Relaxed structures: Fm-3m ThN(100) on Pnma Sr2Sn(100)

4 cells of ThN(100) on 1 of Sr2Sn(100), with [001] along [010]; the film is strained by +3.7% and −2.4% in the plane and +0.0% along its normal. The learned potential PET-MAD placed the film on the substrate, for up to three pairs of terminations. DFT then relaxed up to 6 Å on each side of the interface, with the rest of the substrate held and the rest of the film rigid, and the same atoms of each slab alone.

The interface (20 N, 12 Sn, 24 Sr and 20 Th atoms), relaxed in r2SCAN+rVV10:
76
Lattice="5.3505 0 0 0 10.0776 0 0 0 50.4" pbc="T T F"
Sr 1.34 8.2 7
Sr 1.336 4.123 7.481
Sn 4.017 6.237 8.268
Sn 1.341 1.127 8.718
Sr 4.016 9.497 9.435
Sr 4.018 3.242 10.408
Sr 1.345 6.861 10.862
Sr 1.338 0.743 12.027
Sn 1.338 3.962 12.824
Sn 4.013 9 12.805
Sr 4.013 5.782 13.602
Sr 4.013 1.824 14.733
Sr 1.338 8.253 15.09
Sr 1.338 4.296 16.221
Sn 1.338 1.077 17.018
Sn 4.013 6.116 16.999
Sr 4.013 9.335 17.797
Sr 4.013 3.214 18.927
Sr 1.338 6.863 19.284
Sr 1.338 0.743 20.415
Sn 1.338 3.962 21.212
Sn 4.013 9 21.193
Sr 4.013 5.782 21.99
Sr 4.013 1.824 23.121
Sr 1.338 8.253 23.478
Sr 1.338 4.296 24.609
Sn 1.338 1.077 25.407
Sn 4.013 6.116 25.387
Sr 4.013 9.305 26.214
Sr 4.013 3.231 27.254
Sr 1.336 6.772 27.829
Sr 1.337 0.579 28.766
Sn 4.013 8.954 29.544
Sn 1.333 3.87 29.899
Sr 4.013 5.962 30.607
Sr 4.01 1.917 30.833
N 4.031 6.445 33.22
N 4.018 1.424 33.328
Th 4.006 8.966 33.299
Th 1.341 1.478 33.446
Th 1.341 6.401 33.405
N 1.375 8.976 33.547
Th 4.022 3.96 33.581
N 1.35 3.946 33.69
N 1.347 6.471 35.841
N 4.011 8.977 35.831
N 1.348 1.4 35.862
Th 4.019 1.391 35.982
N 4.011 3.933 35.963
Th 4.02 6.483 35.971
Th 1.339 8.967 35.979
Th 1.338 3.945 36.058
Th 1.342 1.415 38.525
N 4.015 1.416 38.525
N 1.339 3.935 38.525
Th 4.017 3.935 38.525
Th 1.342 6.454 38.525
N 4.015 6.455 38.525
N 1.339 8.974 38.525
Th 4.017 8.974 38.525
Th 4.022 1.41 41.021
Th 1.347 3.93 41.021
Th 4.022 6.449 41.021
Th 1.347 8.969 41.021
N 1.341 1.414 41.167
N 4.016 3.933 41.167
N 1.341 6.453 41.167
N 4.016 8.972 41.167
Th 1.347 1.41 43.536
N 4.016 1.415 43.462
N 1.341 3.935 43.462
Th 4.023 3.93 43.536
Th 1.347 6.449 43.536
N 4.016 6.454 43.462
N 1.341 8.974 43.462
Th 4.023 8.969 43.536

The strained slab of Fm-3m ThN(100) alone (20 N and 20 Th atoms), relaxed in r2SCAN+rVV10:
40
Lattice="5.3505 0 0 0 10.0776 0 0 0 23.04" pbc="T T F"
Th 1.322 1.38 6.46
N 4.176 1.375 6.5
N 1.188 3.894 6.498
Th 4.047 3.9 6.461
Th 1.321 6.419 6.463
N 4.18 6.415 6.496
N 1.19 8.937 6.498
Th 4.045 8.937 6.461
N 1.324 1.379 8.835
N 4.043 3.897 8.837
N 1.324 6.417 8.839
N 4.043 8.938 8.837
Th 3.989 1.379 9.016
Th 1.378 3.899 9.016
Th 3.988 6.418 9.015
Th 1.378 8.937 9.016
Th 1.346 1.378 11.521
N 4.019 1.379 11.521
N 1.344 3.898 11.521
Th 4.021 3.898 11.521
Th 1.346 6.417 11.521
N 4.019 6.418 11.521
N 1.344 8.937 11.521
Th 4.021 8.937 11.521
Th 4.026 1.373 14.017
Th 1.351 3.893 14.017
Th 4.026 6.412 14.017
Th 1.351 8.931 14.017
N 1.345 1.377 14.163
N 4.021 3.896 14.163
N 1.345 6.416 14.163
N 4.021 8.935 14.163
Th 1.352 1.373 16.532
N 4.02 1.378 16.458
N 1.345 3.898 16.458
Th 4.027 3.893 16.532
Th 1.352 6.412 16.532
N 4.02 6.417 16.458
N 1.345 8.937 16.458
Th 4.027 8.932 16.532
